Relaxed structures: P4mm BaTiO3(100) on P42/nmc Zn3P2(001)

4 cells of BaTiO3(100) on 1 of Zn3P2(001), with [001] along [100]; the film is strained by +0.5% and −1.0% in the plane and +0.9% along its normal. The learned potential PET-MAD placed the film on the substrate, for up to three pairs of terminations. DFT then relaxed up to 6 Å on each side of the interface, with the rest of the substrate held and the rest of the film rigid, and the same atoms of each slab alone.

The strained slab of P4mm BaTiO3(100) alone (20 Ba, 60 O and 20 Ti atoms), relaxed in r2SCAN+rVV10:
100
Lattice="7.9961 0 0 0 7.9961 0 0 0 32" pbc="T T F"
O 3.949 2 7.037
O 7.947 2 7.037
O 3.949 5.998 7.037
O 7.947 5.998 7.037
Ba 1.982 3.964 7.084
Ba 5.98 3.963 7.084
Ba 1.982 7.962 7.084
Ba 5.98 7.962 7.084
Ti 0.005 1.943 8.936
Ti 4.002 1.944 8.936
Ti 0.004 5.941 8.936
Ti 4.003 5.942 8.936
O 3.959 0.008 8.952
O 7.957 0.009 8.952
O 1.943 1.99 8.952
O 5.941 1.99 8.952
O 3.958 4.006 8.952
O 7.956 4.007 8.952
O 1.943 5.988 8.952
O 5.941 5.988 8.951
O 3.946 2.002 10.977
O 7.944 2.002 10.977
Ba 1.986 3.962 10.99
Ba 5.984 3.962 10.99
O 3.946 6 10.977
O 7.944 6 10.978
Ba 1.986 7.959 10.991
Ba 5.984 7.96 10.991
O 3.942 0.047 12.959
O 7.94 0.047 12.959
Ti 0.046 1.896 12.96
Ti 4.044 1.896 12.96
O 1.909 2.025 12.959
O 5.907 2.025 12.959
O 3.942 4.045 12.959
O 7.94 4.045 12.959
Ti 0.046 5.894 12.96
Ti 4.044 5.894 12.96
O 1.909 6.023 12.959
O 5.907 6.023 12.959
O 3.944 2.003 14.965
O 7.942 2.003 14.965
Ba 1.995 3.952 14.966
Ba 5.993 3.952 14.966
O 3.944 6.002 14.965
O 7.942 6.002 14.965
Ba 1.995 7.95 14.966
Ba 5.993 7.95 14.966
O 3.942 0.047 16.973
O 7.94 0.047 16.973
Ti 0.046 1.896 16.974
Ti 4.044 1.896 16.974
O 1.909 2.025 16.972
O 5.907 2.025 16.972
O 3.942 4.045 16.973
O 7.94 4.045 16.973
Ti 0.046 5.894 16.974
Ti 4.044 5.894 16.974
O 1.909 6.023 16.972
O 5.907 6.023 16.972
O 3.944 2.003 18.979
O 7.942 2.003 18.979
Ba 1.995 3.952 18.979
Ba 5.993 3.952 18.979
O 3.944 6.002 18.979
O 7.942 6.002 18.979
Ba 1.995 7.95 18.979
Ba 5.993 7.95 18.979
Ti 0.049 1.894 20.945
Ti 4.047 1.894 20.945
Ti 0.049 5.892 20.945
Ti 4.047 5.892 20.945
O 3.941 0.047 20.961
O 7.939 0.047 20.961
O 1.906 2.009 20.961
O 5.904 2.009 20.961
O 3.941 4.045 20.961
O 7.939 4.045 20.961
O 1.906 6.007 20.961
O 5.904 6.007 20.961
O 3.94 2.008 22.953
O 7.938 2.008 22.953
Ba 1.991 3.955 23.033
Ba 5.989 3.955 23.033
O 3.94 6.006 22.953
O 7.938 6.006 22.953
Ba 1.991 7.953 23.033
Ba 5.989 7.953 23.033
Ti 0.053 1.895 24.835
Ti 4.051 1.895 24.835
Ti 0.053 5.894 24.835
Ti 4.051 5.894 24.835
O 3.909 0.091 24.957
O 7.907 0.091 24.957
O 1.861 2.039 24.957
O 5.859 2.039 24.957
O 3.909 4.09 24.957
O 7.907 4.09 24.957
O 1.861 6.037 24.957
O 5.859 6.037 24.957

The interface (20 Ba, 60 O, 32 P, 20 Ti and 48 Zn atoms), relaxed in r2SCAN+rVV10:
180
Lattice="7.9961 0 0 0 7.9961 0 0 0 57.6" pbc="T T F"
Zn 3.955 2.055 6.787
Zn 3.955 5.951 6.793
P 4.019 0.007 7.431
P 3.979 4.002 7.703
Zn 2.386 0.01 9.126
Zn 5.632 7.995 9.136
Zn 2.355 3.998 9.432
Zn 5.621 3.991 9.418
P 1.954 1.931 10.312
P 6.042 1.932 10.311
P 1.967 6.073 10.303
P 6.049 6.056 10.301
Zn 3.997 2.2 11.547
Zn 4.007 5.79 11.541
Zn -0.001 2.267 11.581
Zn 0.009 5.717 11.566
Zn 1.973 7.982 12.017
Zn 6.023 7.983 12.016
P 3.998 0 13.085
P 3.998 3.998 13.099
P 0 0 13.176
P 0 3.998 13.19
Zn 2.025 3.998 14.308
Zn 5.971 3.998 14.308
Zn 3.998 1.739 14.657
Zn 3.998 6.257 14.657
Zn 0 1.738 14.757
Zn 0 6.259 14.757
P 2.03 2.03 15.964
P 5.967 2.03 15.964
P 2.03 5.967 15.964
P 5.967 5.967 15.964
Zn 1.738 0 17.17
Zn 6.259 0 17.17
Zn 1.739 3.998 17.271
Zn 6.257 3.998 17.271
Zn 3.998 2.025 17.62
Zn 3.998 5.971 17.62
P 3.998 0 18.738
P 0 0 18.752
P 0 3.998 18.843
P 3.998 3.998 18.829
Zn 0 1.973 19.961
Zn 0 6.023 19.961
Zn 2.259 0 20.31
Zn 5.737 0 20.31
Zn 2.261 3.998 20.41
Zn 5.736 3.998 20.41
P 1.969 1.969 21.617
P 6.028 1.969 21.617
P 1.969 6.028 21.617
P 6.028 6.028 21.617
Zn 3.998 2.261 22.823
Zn 3.998 5.736 22.823
Zn 0 2.259 22.924
Zn 0 5.737 22.924
Zn 1.973 0 23.273
Zn 6.023 0 23.273
P 3.998 0 24.391
P 3.989 3.998 24.389
P 7.991 3.997 24.471
P 7.995 7.995 24.488
Zn 2.017 3.986 25.58
Zn 5.965 3.983 25.565
Zn 3.987 1.701 26.029
Zn 3.987 6.279 26.015
Zn 7.994 1.774 26.084
Zn 7.993 6.211 26.078
P 2.046 2.034 27.294
P 5.935 2.037 27.279
P 2.048 5.961 27.287
P 5.933 5.957 27.27
Zn 1.578 7.991 28.273
Zn 6.38 7.991 28.255
Zn 1.645 4 28.441
Zn 6.33 4 28.431
P 7.971 7.988 29.979
P 7.987 3.99 30.071
Zn 7.871 1.968 30.982
Zn 7.87 6.011 30.983
O 2.159 0.004 32.896
O 6.148 0.003 32.91
O 0.201 1.988 32.913
O 4.2 2.065 32.889
Ti 0.379 3.985 32.948
O 2.153 4.005 32.891
O 6.151 4.003 32.918
O 0.202 6 32.913
O 4.198 6.058 32.887
Ti 4.357 3.887 33.015
Ti 4.354 7.88 33.012
Ti 0.383 7.983 32.977
Ba 2.292 1.968 34.84
Ba 6.279 1.955 34.831
Ba 2.289 5.959 34.843
Ba 6.282 5.951 34.836
O 0.239 3.989 34.868
O 4.225 3.994 34.884
O 0.241 7.988 34.871
O 4.229 7.987 34.88
O 0.243 2.026 36.873
O 4.24 2.026 36.879
Ti 0.336 3.896 36.894
Ti 4.335 3.896 36.917
O 2.209 3.992 36.878
O 6.203 3.992 36.878
O 0.243 6.027 36.873
O 4.24 6.024 36.88
Ti 0.338 7.897 36.906
Ti 4.337 7.894 36.915
O 2.208 7.991 36.878
O 6.204 7.99 36.879
Ba 2.29 1.942 38.865
Ba 6.288 1.942 38.865
O 0.241 3.991 38.864
O 4.239 3.991 38.864
Ba 2.29 5.94 38.865
Ba 6.288 5.94 38.865
O 0.241 7.99 38.864
O 4.239 7.99 38.864
O 2.204 0.015 40.871
O 6.202 0.015 40.871
O 0.239 2.035 40.872
O 4.237 2.035 40.872
Ti 0.342 3.884 40.873
Ti 4.34 3.884 40.873
O 2.204 4.013 40.871
O 6.202 4.013 40.871
O 0.239 6.033 40.872
O 4.237 6.033 40.872
Ti 0.342 7.882 40.873
Ti 4.34 7.882 40.873
Ba 2.29 1.942 42.878
Ba 6.288 1.942 42.878
O 0.241 3.991 42.878
O 4.239 3.991 42.878
Ba 2.29 5.94 42.878
Ba 6.288 5.94 42.878
O 0.241 7.99 42.878
O 4.239 7.99 42.878
O 2.204 0.015 44.885
O 6.202 0.015 44.885
O 0.239 2.035 44.885
O 4.237 2.035 44.885
Ti 0.342 3.884 44.886
Ti 4.34 3.884 44.886
O 2.204 4.013 44.885
O 6.202 4.013 44.885
O 0.239 6.033 44.885
O 4.237 6.033 44.885
Ti 0.342 7.882 44.886
Ti 4.34 7.882 44.886
Ba 2.286 1.947 46.853
Ba 6.284 1.947 46.853
O 0.241 3.993 46.859
O 4.239 3.993 46.859
Ba 2.286 5.945 46.853
Ba 6.284 5.945 46.853
O 0.241 7.991 46.859
O 4.239 7.991 46.859
O 0.252 2.003 48.896
O 4.25 2.003 48.896
Ti 0.306 3.921 48.91
Ti 4.304 3.921 48.91
O 2.231 3.981 48.896
O 6.229 3.981 48.896
O 0.252 6.001 48.896
O 4.25 6.001 48.896
Ti 0.306 7.919 48.91
Ti 4.304 7.919 48.91
O 2.231 7.979 48.896
O 6.229 7.979 48.896
Ba 2.284 1.946 50.761
Ba 6.283 1.946 50.761
O 0.241 3.992 50.805
O 4.239 3.992 50.805
Ba 2.284 5.945 50.761
Ba 6.283 5.945 50.761
O 0.241 7.99 50.805
O 4.239 7.99 50.805

The strained slab of P4mm BaTiO3(100) alone (20 Ba, 60 O and 20 Ti atoms), relaxed in r2SCAN+rVV10:
100
Lattice="7.9961 0 0 0 7.9961 0 0 0 32" pbc="T T F"
O 2.145 0.023 7.05
O 6.143 0.021 7.05
O 0.196 2.071 7.05
O 4.192 2.07 7.05
O 2.145 4.019 7.05
O 6.143 4.021 7.05
O 0.195 6.069 7.05
O 4.194 6.069 7.05
Ti 0.336 3.88 7.163
Ti 4.334 3.879 7.163
Ti 0.336 7.877 7.163
Ti 4.334 7.878 7.163
Ba 2.272 1.943 8.959
Ba 6.27 1.944 8.958
O 0.227 3.989 9.039
O 4.224 3.989 9.039
Ba 2.272 5.942 8.958
Ba 6.27 5.941 8.958
O 0.227 7.987 9.039
O 4.225 7.987 9.04
O 0.233 2.02 11.037
O 4.231 2.02 11.037
O 2.195 3.983 11.037
O 6.193 3.983 11.037
O 0.233 6.018 11.037
O 4.231 6.018 11.037
O 2.195 7.981 11.037
O 6.193 7.981 11.037
Ti 0.335 3.88 11.051
Ti 4.333 3.88 11.051
Ti 0.335 7.878 11.051
Ti 4.333 7.878 11.051
Ba 2.28 1.935 13.019
Ba 6.278 1.935 13.019
O 0.231 3.984 13.018
O 4.229 3.984 13.018
Ba 2.28 5.933 13.019
Ba 6.278 5.933 13.019
O 0.231 7.982 13.018
O 4.229 7.982 13.018
O 2.193 0.008 15.025
O 6.191 0.008 15.025
O 0.229 2.027 15.026
O 4.227 2.027 15.026
Ti 0.331 3.877 15.027
Ti 4.329 3.877 15.027
O 2.193 4.006 15.025
O 6.191 4.006 15.025
O 0.229 6.025 15.026
O 4.227 6.025 15.026
Ti 0.331 7.875 15.027
Ti 4.329 7.875 15.027
Ba 2.28 1.935 17.032
Ba 6.278 1.935 17.032
O 0.231 3.984 17.032
O 4.229 3.984 17.032
Ba 2.28 5.933 17.032
Ba 6.278 5.933 17.032
O 0.231 7.982 17.032
O 4.229 7.982 17.032
O 2.193 0.008 19.039
O 6.191 0.008 19.039
O 0.229 2.027 19.039
O 4.227 2.027 19.039
Ti 0.331 3.877 19.04
Ti 4.329 3.877 19.04
O 2.193 4.006 19.039
O 6.191 4.006 19.039
O 0.229 6.025 19.039
O 4.227 6.025 19.039
Ti 0.331 7.875 19.04
Ti 4.329 7.875 19.04
Ba 2.275 1.939 21.006
Ba 6.273 1.939 21.006
O 0.231 3.985 21.013
O 4.229 3.985 21.013
Ba 2.275 5.938 21.006
Ba 6.273 5.938 21.006
O 0.231 7.983 21.013
O 4.229 7.983 21.013
O 0.242 1.996 23.05
O 4.24 1.996 23.05
O 2.221 3.973 23.05
O 6.219 3.973 23.05
O 0.242 5.994 23.05
O 4.24 5.994 23.05
O 2.221 7.971 23.05
O 6.219 7.971 23.05
Ti 0.296 3.913 23.064
Ti 4.294 3.913 23.064
Ti 0.296 7.911 23.064
Ti 4.294 7.911 23.064
Ba 2.274 1.939 24.915
Ba 6.272 1.939 24.915
Ba 2.274 5.937 24.915
Ba 6.272 5.937 24.915
O 0.23 3.985 24.959
O 4.228 3.985 24.959
O 0.23 7.983 24.959
O 4.228 7.983 24.959

The interface (20 Ba, 60 O, 32 P, 20 Ti and 48 Zn atoms), relaxed in r2SCAN+rVV10:
180
Lattice="7.9961 0 0 0 7.9961 0 0 0 57.6" pbc="T T F"
P 7.993 0.004 7.03
P 7.992 4 7.165
Zn 7.965 1.978 8.159
Zn 7.981 6.024 8.16
Zn 1.621 0.005 8.804
Zn 6.363 0.002 8.811
Zn 1.565 3.997 9.008
Zn 6.416 4 9.013
P 2.014 1.952 10.059
P 5.978 1.953 10.064
P 2.012 6.046 10.053
P 5.979 6.045 10.063
Zn 3.992 2.251 11.289
Zn 3.991 5.737 11.28
Zn 0.001 2.228 11.359
Zn 0.004 5.765 11.358
Zn 1.975 7.991 11.725
Zn 6.022 7.989 11.727
P 3.998 0 12.827
P 3.998 3.998 12.842
P 0 0 12.918
P 0 3.998 12.933
Zn 2.025 3.998 14.051
Zn 5.971 3.998 14.051
Zn 3.998 1.739 14.399
Zn 3.998 6.257 14.399
Zn 0 1.738 14.5
Zn 0 6.259 14.5
P 2.03 2.03 15.707
P 5.967 2.03 15.707
P 2.03 5.967 15.707
P 5.967 5.967 15.707
Zn 1.738 0 16.913
Zn 6.259 0 16.913
Zn 1.739 3.998 17.014
Zn 6.257 3.998 17.014
Zn 3.998 2.025 17.363
Zn 3.998 5.971 17.363
P 0 0 18.495
P 3.998 0 18.48
P 0 3.998 18.586
P 3.998 3.998 18.572
Zn 0 1.973 19.704
Zn 0 6.023 19.704
Zn 2.259 0 20.052
Zn 5.737 0 20.052
Zn 2.261 3.998 20.153
Zn 5.736 3.998 20.153
P 1.969 1.969 21.36
P 6.028 1.969 21.36
P 1.969 6.028 21.36
P 6.028 6.028 21.36
Zn 3.998 2.261 22.566
Zn 3.998 5.736 22.566
Zn 0 2.259 22.667
Zn 0 5.737 22.667
Zn 1.973 0 23.016
Zn 6.023 0 23.016
P 3.998 0 24.134
P 3.998 3.997 24.139
P 7.992 3.997 24.2
P 0.001 7.995 24.203
Zn 2.01 3.994 25.305
Zn 5.981 3.994 25.314
Zn 0.003 1.73 25.809
Zn 4.003 1.749 25.761
Zn 4.003 6.243 25.758
Zn 0.003 6.261 25.808
P 1.979 2.035 27.01
P 6.025 2.03 27.012
P 1.98 5.956 27.009
P 6.025 5.96 27.011
Zn 2.421 7.993 28.002
Zn 5.56 7.993 28.009
Zn 2.38 3.997 28.17
Zn 5.623 3.996 28.164
P 3.993 7.987 29.748
P 4.013 3.989 29.836
Zn 3.898 6.009 30.75
Zn 3.899 1.968 30.75
O 6.277 0.006 32.646
O 0.323 2.061 32.642
O 6.274 4.005 32.637
O 0.323 6.059 32.642
O 2.273 0.006 32.674
O 4.317 1.99 32.666
O 2.27 4.003 32.678
Ti 4.501 3.982 32.699
O 4.317 6 32.666
Ti 4.503 7.98 32.726
Ti 0.477 3.884 32.769
Ti 0.478 7.881 32.769
Ba 2.405 1.956 34.59
Ba 6.409 1.967 34.594
O 0.345 3.992 34.636
O 4.362 3.989 34.619
Ba 2.405 5.951 34.59
Ba 6.409 5.96 34.594
O 0.348 7.989 34.636
O 4.363 7.988 34.623
O 0.365 2.024 36.633
O 4.364 2.025 36.626
Ti 4.46 3.9 36.647
O 2.328 3.991 36.63
O 6.33 3.992 36.631
O 0.365 6.023 36.633
O 4.364 6.024 36.626
O 2.329 7.989 36.631
O 6.33 7.99 36.632
Ti 0.461 3.897 36.67
Ti 0.462 7.895 36.669
Ti 4.461 7.898 36.656
Ba 2.414 1.942 38.617
Ba 6.412 1.942 38.617
O 0.364 3.992 38.616
O 4.362 3.992 38.616
Ba 2.414 5.941 38.617
Ba 6.412 5.941 38.617
O 0.364 7.99 38.616
O 4.362 7.99 38.616
O 2.327 0.016 40.623
O 6.325 0.016 40.623
O 0.363 2.035 40.624
O 4.361 2.035 40.624
Ti 0.465 3.885 40.625
Ti 4.463 3.885 40.625
O 2.327 4.014 40.623
O 6.325 4.014 40.623
O 0.363 6.033 40.624
O 4.361 6.033 40.624
Ti 0.465 7.883 40.625
Ti 4.463 7.883 40.625
Ba 2.414 1.942 42.63
Ba 6.412 1.942 42.63
O 0.364 3.992 42.63
O 4.362 3.992 42.63
Ba 2.414 5.941 42.63
Ba 6.412 5.941 42.63
O 0.364 7.99 42.63
O 4.362 7.99 42.63
O 2.327 0.016 44.637
O 6.325 0.016 44.637
O 0.363 2.035 44.637
O 4.361 2.035 44.637
Ti 0.465 3.885 44.638
Ti 4.463 3.885 44.638
O 2.327 4.014 44.637
O 6.325 4.014 44.637
O 0.363 6.033 44.637
O 4.361 6.033 44.637
Ti 0.465 7.883 44.638
Ti 4.463 7.883 44.638
Ba 2.409 1.947 46.605
Ba 6.407 1.947 46.605
O 0.364 3.993 46.611
O 4.362 3.993 46.611
Ba 2.409 5.945 46.605
Ba 6.407 5.945 46.605
O 0.364 7.991 46.611
O 4.362 7.991 46.611
O 0.375 2.004 48.648
O 4.373 2.004 48.648
O 2.355 3.981 48.648
O 6.353 3.981 48.648
O 0.375 6.002 48.648
O 4.373 6.002 48.648
O 2.355 7.979 48.648
O 6.353 7.979 48.648
Ti 0.43 3.921 48.662
Ti 4.428 3.921 48.662
Ti 0.43 7.919 48.662
Ti 4.428 7.919 48.662
Ba 2.408 1.947 50.513
Ba 6.406 1.947 50.513
Ba 2.408 5.945 50.513
Ba 6.406 5.945 50.513
O 0.364 3.993 50.557
O 4.362 3.993 50.557
O 0.364 7.991 50.557
O 4.362 7.991 50.557
